Relaxed structures from a DFT study of iPrOH adsorbed on α-cristobalite SiO2(101) with 4.9 single silanols per nm²

They can include metastable forms and reference structures, such as a clean host or a free molecule. Learned potentials proposed many of the starting structures, and made any amorphous part.

A slab (C3H24O65Si32), relaxed in r2SCAN+rVV10 with the first 40 atoms held:
124
Lattice="12.8567 0 0 -2.0524 12.6918 0 0 0 29" pbc="T T F"
H 7.08 2.814 5
H 3.353 5.987 5
H -0.375 9.16 5
H 8.755 12.333 5
H 1.73 0.184 5.474
H 10.859 3.357 5.474
H 7.132 6.53 5.474
H 3.405 9.703 5.474
O 5.86 1.102 6.332
O 2.133 4.275 6.332
O 11.262 7.448 6.332
O 7.535 10.621 6.332
Si 6.589 2.542 6.355
Si 2.862 5.715 6.355
Si -0.866 8.888 6.355
Si 8.264 12.061 6.355
Si 2.254 0.294 6.843
O 9.267 0.518 6.773
Si 11.383 3.467 6.843
O 5.539 3.691 6.773
Si 7.656 6.64 6.843
O 1.812 6.864 6.773
Si 3.929 9.813 6.843
O 10.941 10.037 6.773
O 0 2.816 6.898
O 9.129 5.989 6.898
O 5.402 9.162 6.898
O 1.675 12.335 6.898
Si 5.232 0.017 7.345
O 2.383 1.84 7.29
Si 1.505 3.19 7.345
O 11.512 5.013 7.29
Si 10.634 6.363 7.345
O 7.785 8.186 7.29
Si 6.907 9.536 7.345
O 4.058 11.358 7.29
O 7.806 2.577 7.414
O 4.078 5.75 7.414
O 0.351 8.923 7.414
O 9.48 12.096 7.414
Si 1.654 8.067 7.847
Si 9.103 1.718 7.85
O 10.408 2.671 7.867
Si 5.374 4.891 7.852
O 6.68 5.843 7.864
O 2.953 9.025 7.861
Si 10.78 11.237 7.851
O -0.776 12.195 7.864
O 5.274 0.668 8.818
O 1.486 3.825 8.833
O 10.671 6.974 8.838
O 6.943 10.18 8.822
O 8.897 1.13 9.342
O 5.142 4.324 9.346
O 1.489 7.496 9.345
O 10.594 10.654 9.348
O 5.534 8.477 10.231
O 1.73 11.708 10.198
Si 4.591 0.417 10.251
O 0.062 2.197 10.316
Si 0.858 3.616 10.304
O 9.197 5.336 10.273
Si 10.017 6.733 10.292
Si 6.288 9.909 10.266
O 3.584 1.627 10.587
O 9.007 7.959 10.603
O 5.25 11.098 10.608
O -0.135 4.822 10.696
Si 9.372 1.326 10.875
Si 5.66 4.499 10.871
Si 1.978 7.74 10.869
Si 11.081 10.86 10.879
O 7.129 3.857 11.019
O 10.844 0.702 11.104
O 3.441 7.112 11.126
O -0.299 10.259 11.119
O 2.116 9.313 11.216
O -1.666 12.433 11.242
O 9.504 2.886 11.265
O 5.801 6.057 11.278
Si 1.244 10.662 11.343
O 5.745 0.399 11.386
Si 12.381 1.094 11.368
O 2.05 3.61 11.394
Si 8.653 4.262 11.362
O 11.156 6.749 11.436
Si 4.993 7.452 11.373
O 7.45 9.943 11.392
Si 8.772 9.077 11.748
Si 5.01 12.226 11.745
O 8.331 0.538 11.834
Si 3.355 2.731 11.751
O 4.635 3.715 11.848
Si -0.325 5.976 11.838
O 0.907 7.019 11.822
O 10.037 10.083 11.84
O 8.821 4.896 12.845
O 5.226 8.152 12.829
O 1.462 11.36 12.803
O 12.505 1.694 12.892
H 0.543 1.903 13.194
O 3.005 1.983 13.155
H 6.131 8.103 13.169
O 8.424 8.356 13.168
H 2.362 11.308 13.154
O 4.67 11.507 13.167
H 3.301 1.071 13.253
O -0.371 5.406 13.335
H 8.838 7.503 13.34
H 4.999 10.609 13.293
H 9.438 4.383 13.407
H 11.235 2.759 13.643
H 11.815 4.765 13.64
O 10.756 3.462 14.127
H 10.223 0.979 14.971
H 8.761 1.967 15.14
C 10.592 3.041 15.503
C 9.756 1.778 15.55
H 8.975 4.421 15.828
H 11.592 2.843 15.909
H 10.585 5.097 16.148
C 9.965 4.204 16.237
H 9.646 1.429 16.578
H 9.851 3.966 17.295

A slab (C3H24O65Si32), relaxed in r2SCAN+rVV10 with the first 40 atoms held:
124
Lattice="12.8567 0 0 -2.0524 12.6918 0 0 0 29" pbc="T T F"
H 7.08 2.814 5
H 3.353 5.987 5
H -0.375 9.16 5
H 8.755 12.333 5
H 1.73 0.184 5.474
H 10.859 3.357 5.474
H 7.132 6.53 5.474
H 3.405 9.703 5.474
O 5.86 1.102 6.332
O 2.133 4.275 6.332
O 11.262 7.448 6.332
O 7.535 10.621 6.332
Si 6.589 2.542 6.355
Si 2.862 5.715 6.355
Si -0.866 8.888 6.355
Si 8.264 12.061 6.355
Si 2.254 0.294 6.843
O 9.267 0.518 6.773
Si 11.383 3.467 6.843
O 5.539 3.691 6.773
Si 7.656 6.64 6.843
O 1.812 6.864 6.773
Si 3.929 9.813 6.843
O 10.941 10.037 6.773
O 0 2.816 6.898
O 9.129 5.989 6.898
O 5.402 9.162 6.898
O 1.675 12.335 6.898
Si 5.232 0.017 7.345
O 2.383 1.84 7.29
Si 1.505 3.19 7.345
O 11.512 5.013 7.29
Si 10.634 6.363 7.345
O 7.785 8.186 7.29
Si 6.907 9.536 7.345
O 4.058 11.358 7.29
O 7.806 2.577 7.414
O 4.078 5.75 7.414
O 0.351 8.923 7.414
O 9.48 12.096 7.414
Si 1.643 8.062 7.848
Si 9.107 1.721 7.853
O 10.408 2.676 7.863
Si 5.377 4.892 7.856
O 6.679 5.848 7.863
O 2.954 9.011 7.867
Si 10.784 11.239 7.851
O -0.774 12.196 7.863
O 5.268 0.656 8.825
O 1.543 3.841 8.818
O 10.659 7.014 8.82
O 6.908 10.132 8.848
O 1.367 7.481 9.326
O 8.933 1.158 9.359
O 5.194 4.318 9.355
O 10.618 10.669 9.354
O 0.099 2.155 10.207
O 9.204 5.351 10.225
O 1.83 11.638 10.244
Si 4.621 0.388 10.273
Si 0.877 3.575 10.255
Si 10.006 6.757 10.265
Si 6.287 9.932 10.324
O 5.499 8.527 10.41
O 3.57 1.569 10.612
O -0.156 4.764 10.599
O 8.996 7.965 10.63
O 5.304 11.166 10.658
Si 1.926 7.635 10.835
Si 9.422 1.381 10.888
Si 5.665 4.517 10.895
O 3.386 6.964 10.902
Si -1.728 10.888 10.877
O 10.893 0.763 11.131
O 7.147 3.919 11.127
O -0.26 10.273 11.122
O 2.09 9.191 11.239
O 9.541 2.949 11.261
O 5.762 6.073 11.305
O -1.628 12.451 11.259
O 5.777 0.439 11.401
Si 12.442 1.133 11.361
O 2.035 3.582 11.383
Si 8.687 4.315 11.366
O 11.169 6.762 11.386
Si 4.856 7.413 11.408
O 7.491 9.972 11.414
Si 1.3 10.591 11.371
Si 3.35 2.71 11.743
Si -0.377 5.885 11.748
O 4.629 3.693 11.83
O 0.905 6.866 11.833
Si 8.82 9.115 11.75
O 10.083 10.109 11.835
Si 5.059 12.302 11.793
O 8.377 0.617 11.852
O -0.183 1.836 12.816
O 8.898 5.024 12.824
O 1.542 11.25 12.842
O 4.72 7.938 12.918
H 0.726 1.797 13.149
O 2.985 2.004 13.167
H 9.804 5.001 13.163
O -0.736 5.158 13.161
O 8.589 8.436 13.223
H 2.45 11.206 13.174
O 4.731 11.641 13.233
H -0.405 4.261 13.288
H 8.598 7.472 13.26
H 3.391 1.151 13.353
H 5.333 8.563 13.356
H 5.365 11.007 13.622
H 7.174 9.316 14.057
O 6.286 9.624 14.319
H 5.816 7.196 15.386
H 3.969 8.982 15.413
C 6.071 9.309 15.722
H 7.487 7.674 15.754
H 4.39 10.661 15.808
C 6.437 7.862 15.988
C 4.62 9.616 16.019
H 6.719 9.973 16.306
H 6.282 7.624 17.041
H 4.407 9.425 17.071

A slab (C3H24O65Si32), relaxed in r2SCAN+rVV10 with the first 40 atoms held:
124
Lattice="12.8567 0 0 -2.0524 12.6918 0 0 0 29" pbc="T T F"
H 7.08 2.814 5
H 3.353 5.987 5
H -0.375 9.16 5
H 8.755 12.333 5
H 1.73 0.184 5.474
H 10.859 3.357 5.474
H 7.132 6.53 5.474
H 3.405 9.703 5.474
O 5.86 1.102 6.332
O 2.133 4.275 6.332
O 11.262 7.448 6.332
O 7.535 10.621 6.332
Si 6.589 2.542 6.355
Si 2.862 5.715 6.355
Si -0.866 8.888 6.355
Si 8.264 12.061 6.355
Si 2.254 0.294 6.843
O 9.267 0.518 6.773
Si 11.383 3.467 6.843
O 5.539 3.691 6.773
Si 7.656 6.64 6.843
O 1.812 6.864 6.773
Si 3.929 9.813 6.843
O 10.941 10.037 6.773
O 0 2.816 6.898
O 9.129 5.989 6.898
O 5.402 9.162 6.898
O 1.675 12.335 6.898
Si 5.232 0.017 7.345
O 2.383 1.84 7.29
Si 1.505 3.19 7.345
O 11.512 5.013 7.29
Si 10.634 6.363 7.345
O 7.785 8.186 7.29
Si 6.907 9.536 7.345
O 4.058 11.358 7.29
O 7.806 2.577 7.414
O 4.078 5.75 7.414
O 0.351 8.923 7.414
O 9.48 12.096 7.414
Si 1.653 8.067 7.849
Si 9.104 1.719 7.852
O 10.409 2.672 7.865
Si 5.375 4.892 7.852
O 6.68 5.844 7.864
O 2.953 9.023 7.863
Si 10.779 11.237 7.855
O -0.775 12.193 7.863
O 5.264 0.661 8.822
O 1.503 3.819 8.832
O 10.674 6.988 8.83
O 6.936 10.176 8.825
O 8.902 1.147 9.35
O 5.144 4.326 9.346
O 1.478 7.498 9.349
O 10.589 10.665 9.356
O 9.197 5.337 10.242
O 5.502 8.489 10.232
O 1.719 11.704 10.212
Si 4.58 0.415 10.255
O 0.073 2.175 10.303
Si 0.862 3.591 10.293
Si 10.002 6.74 10.272
Si 6.274 9.913 10.267
O 3.574 1.628 10.592
O -0.143 4.805 10.643
O 8.987 7.958 10.581
O 5.244 11.11 10.607
Si 9.368 1.352 10.886
Si 5.656 4.509 10.872
Si 1.957 7.736 10.877
Si 11.056 10.867 10.895
O 7.127 3.878 11.033
O 10.837 0.73 11.127
O 3.42 7.113 11.142
O -0.322 10.267 11.138
O 2.08 9.305 11.24
O 9.485 2.909 11.289
O 5.785 6.07 11.273
O -1.696 12.431 11.279
O 5.732 0.402 11.392
Si 12.377 1.115 11.401
O 2.042 3.614 11.395
Si 8.653 4.297 11.369
O 11.155 6.765 11.408
Si 4.974 7.461 11.377
O 7.431 9.931 11.399
Si 1.222 10.666 11.359
Si 8.752 9.058 11.745
Si 5.006 12.238 11.746
O 8.319 0.554 11.83
Si 3.35 2.737 11.754
O 4.628 3.725 11.845
Si -0.349 5.948 11.768
O 0.887 6.99 11.827
O 10.015 10.067 11.843
O 8.831 5 12.813
O 5.207 8.157 12.834
O 1.447 11.361 12.818
O 12.518 1.753 12.894
O 8.421 8.297 13.147
H 0.559 1.947 13.195
O 3.011 2 13.164
O -0.496 5.177 13.189
H 8.716 7.38 13.228
H 6.112 8.107 13.174
H 2.352 11.322 13.159
O 4.674 11.518 13.171
H 3.293 1.083 13.264
H 5.008 10.623 13.296
H 9.352 4.452 13.462
H 9.961 1.454 13.778
H 11.15 3.316 13.876
H 7.792 2.618 14.014
H -0.594 5.695 13.99
O 10.303 3.418 14.334
C 9.794 2.1 14.646
C 8.309 2.236 14.896
H 7.88 1.263 15.14
H 11.612 1.473 15.622
H 8.124 2.917 15.729
C 10.544 1.534 15.836
H 10.187 0.528 16.067
H 10.396 2.167 16.713

A slab (C3H24O65Si32), relaxed in r2SCAN+rVV10 with the first 40 atoms held:
124
Lattice="12.8567 0 0 -2.0524 12.6918 0 0 0 29" pbc="T T F"
H 7.08 2.814 5
H 3.353 5.987 5
H -0.375 9.16 5
H 8.755 12.333 5
H 1.73 0.184 5.474
H 10.859 3.357 5.474
H 7.132 6.53 5.474
H 3.405 9.703 5.474
O 5.86 1.102 6.332
O 2.133 4.275 6.332
O 11.262 7.448 6.332
O 7.535 10.621 6.332
Si 6.589 2.542 6.355
Si 2.862 5.715 6.355
Si -0.866 8.888 6.355
Si 8.264 12.061 6.355
Si 2.254 0.294 6.843
O 9.267 0.518 6.773
Si 11.383 3.467 6.843
O 5.539 3.691 6.773
Si 7.656 6.64 6.843
O 1.812 6.864 6.773
Si 3.929 9.813 6.843
O 10.941 10.037 6.773
O 0 2.816 6.898
O 9.129 5.989 6.898
O 5.402 9.162 6.898
O 1.675 12.335 6.898
Si 5.232 0.017 7.345
O 2.383 1.84 7.29
Si 1.505 3.19 7.345
O 11.512 5.013 7.29
Si 10.634 6.363 7.345
O 7.785 8.186 7.29
Si 6.907 9.536 7.345
O 4.058 11.358 7.29
O 7.806 2.577 7.414
O 4.078 5.75 7.414
O 0.351 8.923 7.414
O 9.48 12.096 7.414
Si 9.109 1.721 7.848
O 10.408 2.679 7.862
Si 5.378 4.891 7.852
O 6.678 5.849 7.864
Si 1.649 8.065 7.85
O 2.954 9.017 7.866
Si 10.777 11.237 7.852
O -0.774 12.189 7.864
O 5.264 0.627 8.838
O 1.541 3.835 8.822
O 10.672 7.016 8.817
O 6.893 10.169 8.833
O 8.943 1.15 9.345
O 5.193 4.308 9.348
O 1.441 7.482 9.344
O 10.549 10.67 9.347
O 0.132 2.131 10.228
O 9.182 5.364 10.2
Si 4.613 0.389 10.293
Si 0.885 3.565 10.265
Si 9.99 6.765 10.251
O 5.462 8.546 10.317
Si 6.259 9.963 10.301
O 1.746 11.681 10.284
O 3.601 1.613 10.604
O -0.156 4.752 10.604
O 8.983 7.975 10.59
O 5.267 11.176 10.678
Si 9.433 1.395 10.869
Si 5.678 4.517 10.88
Si 1.917 7.672 10.879
Si 11.065 10.846 10.872
O -0.323 10.205 11.028
O 10.897 0.767 11.125
O 7.154 3.916 11.123
O 3.389 7.047 11.102
O 9.569 2.968 11.216
O 5.787 6.09 11.241
Si 8.697 4.318 11.345
O 2.049 9.23 11.28
O -1.652 12.405 11.278
O 5.759 0.413 11.431
Si 12.449 1.108 11.372
O 2.045 3.598 11.392
O 11.145 6.747 11.384
Si 4.924 7.443 11.371
O 7.449 9.961 11.394
Si 1.201 10.607 11.374
Si 3.367 2.733 11.748
Si -0.395 5.88 11.743
O 8.366 0.671 11.824
O 4.633 3.738 11.839
O 0.875 6.879 11.832
Si 8.754 9.082 11.752
O 10.036 10.065 11.848
Si 5.078 12.324 11.825
O -0.175 1.808 12.828
O 8.919 5.014 12.806
O 5.048 8.042 12.893
O 1.372 11.247 12.854
H 0.73 1.761 13.167
O 3.021 2.011 13.168
H 9.821 4.966 13.151
O -0.741 5.157 13.162
H 5.945 8.259 13.187
O 8.401 8.339 13.157
H 3.434 1.157 13.337
H -0.406 4.261 13.29
H 8.703 7.429 13.261
O 5.02 11.733 13.315
H 1.958 10.725 13.438
H 4.345 11.076 13.579
H 3.763 9.068 13.78
O 3.301 9.823 14.193
H 5.21 8.532 15.635
C 3.411 9.734 15.637
H 5.494 10.286 15.673
H 3.479 11.872 15.845
H 1.837 11.194 15.856
H 2.78 8.899 15.963
C 4.852 9.481 16.037
C 2.866 11.034 16.184
H 4.936 9.434 17.124
H 2.876 11.017 17.274
